Relaxed structures: P-6m2 MoP(10-11) on R-3c Al2O3(0001)

6 cells of MoP(10-11) on 4 of Al2O3(0001), with [10-1-2] along [10-10]; the film is strained by −2.0% and −2.9% in the plane and +1.5% along its normal. The learned potential PET-MAD placed the film on the substrate, for up to three pairs of terminations. DFT then relaxed up to 6 Å on each side of the interface, with the rest of the substrate held and the rest of the film rigid, and the same atoms of each slab alone.

The interface (64 Al, 36 Mo, 96 O and 36 P atoms), relaxed in r2SCAN+rVV10:
232
Lattice="0 8.2256 0 -9.4981 0 0 0 0 43.2" pbc="T T F"
Al -4.748 2.742 7.225
Al 0.001 2.742 7.225
Al -7.123 6.855 7.225
Al -2.374 6.855 7.225
O -6.249 0.062 7.417
O -1.5 0.062 7.417
O -8.694 1.268 7.418
O -3.945 1.268 7.418
O -6.427 2.781 7.417
O -1.678 2.781 7.417
O -8.623 4.175 7.417
O -3.874 4.175 7.417
O -6.32 5.381 7.418
O -1.571 5.381 7.418
O -8.802 6.894 7.417
O -4.053 6.894 7.417
Al -7.123 1.37 8.3
Al -2.374 1.37 8.3
Al -4.749 5.483 8.3
Al 0 5.483 8.3
Al -4.749 0 8.563
Al 0 0 8.563
Al -7.123 4.112 8.563
Al -2.374 4.112 8.563
O -7.861 0.089 9.564
O -3.112 0.089 9.564
O -5.646 1.371 9.565
O -0.896 1.371 9.565
O -7.864 2.649 9.563
O -3.115 2.649 9.563
O -5.486 4.202 9.564
O -0.737 4.202 9.564
O -8.02 5.484 9.565
O -3.271 5.484 9.565
O -5.489 6.762 9.563
O -0.74 6.762 9.563
Al -4.749 2.741 10.439
Al 0 2.741 10.439
Al -7.123 6.854 10.439
Al -2.375 6.854 10.439
Al -7.124 1.371 10.896
Al -2.375 1.371 10.896
Al -4.749 5.484 10.896
Al 0 5.484 10.896
O -8.771 1.482 11.741
O -4.022 1.482 11.741
O -6.203 2.742 11.741
O -1.454 2.742 11.741
O -8.771 4.001 11.741
O -4.022 4.001 11.741
O -6.396 5.595 11.741
O -1.647 5.595 11.741
O -8.578 6.855 11.741
O -3.829 6.855 11.741
O -6.396 8.114 11.741
O -1.647 8.114 11.741
Al -4.749 0 12.579
Al 0 0 12.579
Al -7.124 4.113 12.579
Al -2.375 4.113 12.579
Al -4.749 2.742 13.062
Al 0 2.742 13.062
Al -7.124 6.855 13.062
Al -2.375 6.855 13.062
O -8.044 0 13.9
O -3.295 0 13.9
O -5.476 1.26 13.9
O -0.727 1.26 13.9
O -7.851 2.853 13.9
O -3.102 2.853 13.9
O -5.669 4.113 13.9
O -0.92 4.113 13.9
O -7.851 5.372 13.9
O -3.102 5.372 13.9
O -5.476 6.966 13.9
O -0.727 6.966 13.9
Al -7.124 1.371 14.738
Al -2.375 1.371 14.738
Al -4.749 5.484 14.738
Al 0 5.484 14.738
Al -4.749 0 15.221
Al 0 0 15.221
Al -7.124 4.113 15.221
Al -2.375 4.113 15.221
O -6.396 0.111 16.059
O -1.647 0.111 16.059
O -8.578 1.371 16.059
O -3.829 1.371 16.059
O -6.396 2.631 16.059
O -1.647 2.631 16.059
O -8.771 4.224 16.059
O -4.022 4.224 16.059
O -6.203 5.484 16.059
O -1.454 5.484 16.059
O -8.771 6.743 16.059
O -4.022 6.743 16.059
Al -4.749 2.742 16.897
Al 0 2.742 16.897
Al -7.124 6.855 16.897
Al -2.375 6.855 16.897
Al -7.124 1.371 17.379
Al -2.375 1.371 17.379
Al -4.749 5.484 17.379
Al 0 5.484 17.379
O -5.476 1.482 18.217
O -0.727 1.482 18.217
O -8.044 2.742 18.217
O -3.295 2.742 18.217
O -5.476 4.001 18.217
O -0.727 4.001 18.217
O -7.851 5.595 18.217
O -3.102 5.595 18.217
O -5.669 6.855 18.217
O -0.92 6.855 18.217
O -7.851 8.114 18.217
O -3.102 8.114 18.217
Al -4.751 0.004 19.04
Al -2.371 4.114 19.041
Al -9.497 0.002 19.057
Al -7.126 4.115 19.053
Al -4.749 2.742 19.534
Al 0 2.741 19.54
Al -7.124 6.851 19.539
Al -2.374 6.857 19.533
O -6.229 0.023 20.363
O -1.483 0.018 20.41
O -8.775 1.254 20.406
O -4.018 1.253 20.371
O -6.376 2.844 20.404
O -1.645 2.813 20.373
O -8.591 4.136 20.366
O -3.867 4.134 20.407
O -6.398 5.367 20.401
O -1.654 5.372 20.375
O -8.756 6.947 20.4
O -4 6.935 20.401
Al -7.127 1.372 21.354
Al -2.402 1.364 21.361
Al -4.766 5.487 21.364
Al -0.02 5.474 21.352
Al -7.157 4.106 21.648
Al -2.361 4.092 21.621
Al -4.785 8.218 21.614
Al -9.48 8.206 21.664
O -7.878 2.669 22.441
O -3.095 2.686 22.442
O -5.502 6.79 22.418
O -5.622 1.324 22.541
O -0.773 4.159 22.462
O -0.734 6.793 22.457
O -7.881 0.081 22.589
O -3.252 0.101 22.587
O -8.042 5.399 22.623
O -0.872 1.24 22.687
O -5.595 4.237 22.651
O -3.201 5.369 22.657
Al -4.733 2.746 22.952
Al -2.368 6.872 22.958
Al -9.488 2.729 23.055
Al -7.105 6.807 23.078
Mo -7.323 0.774 25.013
Mo -5.749 4.835 25.049
Mo -8.861 4.97 25.027
Mo -4.147 0.712 25.065
Mo -0.988 0.882 25.053
Mo -2.657 4.917 25.063
P -7.379 3.138 25.204
P -5.765 7.204 25.201
P -4.155 3.075 25.274
P -0.98 3.254 25.287
P -8.941 7.323 25.253
P -2.51 7.279 25.324
Mo -8.904 2.534 27.082
Mo -5.757 2.501 27.087
Mo -2.568 2.513 27.091
Mo -7.316 6.632 27.082
Mo -4.17 6.612 27.096
Mo -0.975 6.642 27.09
P -4.163 0.744 27.432
P -7.323 0.758 27.419
P -8.892 4.884 27.432
P -5.741 4.857 27.443
P -2.582 4.869 27.447
P -0.989 0.77 27.458
Mo -8.901 0.2 29.21
Mo -5.745 0.194 29.216
Mo -2.578 0.195 29.219
Mo -7.321 4.309 29.213
Mo -4.16 4.304 29.224
Mo -0.986 4.314 29.21
P -5.739 2.541 29.546
P -2.573 2.547 29.549
P -7.321 6.656 29.549
P -4.159 6.657 29.545
P -8.904 2.547 29.552
P -0.991 6.662 29.558
Mo -7.322 1.972 31.329
Mo -4.156 1.972 31.329
Mo -0.99 1.972 31.329
Mo -8.905 6.085 31.329
Mo -5.739 6.085 31.329
Mo -2.573 6.085 31.329
P -8.907 0.208 31.689
P -5.741 0.208 31.689
P -2.575 0.208 31.689
P -7.324 4.321 31.689
P -4.158 4.321 31.689
P -0.992 4.321 31.689
Mo -8.906 3.73 33.44
Mo -5.74 3.73 33.44
Mo -2.574 3.73 33.44
Mo -7.323 7.843 33.44
Mo -4.157 7.843 33.44
Mo -0.991 7.843 33.44
P -7.323 1.955 33.812
P -4.157 1.955 33.812
P -0.991 1.955 33.812
P -8.906 6.068 33.812
P -5.74 6.068 33.812
P -2.574 6.068 33.812
Mo -8.905 1.304 35.461
Mo -5.739 1.304 35.461
Mo -2.573 1.304 35.461
Mo -7.322 5.417 35.461
Mo -4.156 5.417 35.461
Mo -0.99 5.417 35.461
P -8.906 3.666 35.999
P -5.74 3.666 35.999
P -2.574 3.666 35.999
P -7.323 7.779 35.999
P -4.157 7.779 35.999
P -0.991 7.779 35.999

The strained slab of P-6m2 MoP(10-11) alone (36 Mo and 36 P atoms), relaxed in r2SCAN+rVV10:
72
Lattice="0 8.2256 0 -9.4981 0 0 0 0 24" pbc="T T F"
P -7.323 3.135 6.524
P -4.157 3.135 6.525
P -0.991 3.135 6.523
P -8.906 7.247 6.522
P -5.74 7.247 6.523
P -2.574 7.247 6.524
Mo -7.323 0.779 6.588
Mo -4.157 0.779 6.588
Mo -0.991 0.779 6.588
Mo -8.906 4.892 6.589
Mo -5.74 4.892 6.588
Mo -2.573 4.892 6.588
Mo -8.906 2.5 8.557
Mo -5.74 2.5 8.557
Mo -2.574 2.5 8.557
Mo -7.323 6.613 8.557
Mo -4.157 6.613 8.557
Mo -0.991 6.613 8.557
P -7.323 0.753 8.899
P -4.157 0.753 8.899
P -0.991 0.753 8.899
P -8.906 4.866 8.9
P -5.74 4.866 8.899
P -2.574 4.866 8.899
Mo -8.906 0.166 10.685
Mo -5.74 0.166 10.685
Mo -2.574 0.166 10.685
Mo -7.323 4.279 10.685
Mo -4.157 4.279 10.685
Mo -0.991 4.279 10.685
P -8.906 2.518 11.002
P -5.74 2.518 11.002
P -2.574 2.518 11.002
P -7.323 6.63 11.002
P -4.157 6.63 11.002
P -0.991 6.63 11.002
Mo -7.323 1.932 12.79
Mo -4.157 1.932 12.79
Mo -0.991 1.932 12.79
Mo -8.906 6.044 12.79
Mo -5.74 6.044 12.79
Mo -2.574 6.044 12.79
P -8.907 0.168 13.15
P -5.741 0.168 13.15
P -2.575 0.168 13.15
P -7.324 4.28 13.15
P -4.158 4.28 13.15
P -0.992 4.28 13.15
Mo -8.906 3.689 14.9
Mo -5.74 3.689 14.9
Mo -2.574 3.689 14.9
Mo -7.323 7.802 14.9
Mo -4.157 7.802 14.9
Mo -0.991 7.802 14.9
P -7.323 1.914 15.273
P -4.157 1.914 15.273
P -0.991 1.914 15.273
P -8.906 6.027 15.273
P -5.74 6.027 15.273
P -2.574 6.027 15.273
Mo -8.905 1.263 16.922
Mo -5.739 1.263 16.922
Mo -2.573 1.263 16.922
Mo -7.322 5.376 16.922
Mo -4.156 5.376 16.922
Mo -0.99 5.376 16.922
P -8.906 3.626 17.459
P -5.74 3.626 17.459
P -2.574 3.626 17.459
P -7.323 7.739 17.459
P -4.157 7.739 17.459
P -0.991 7.739 17.459
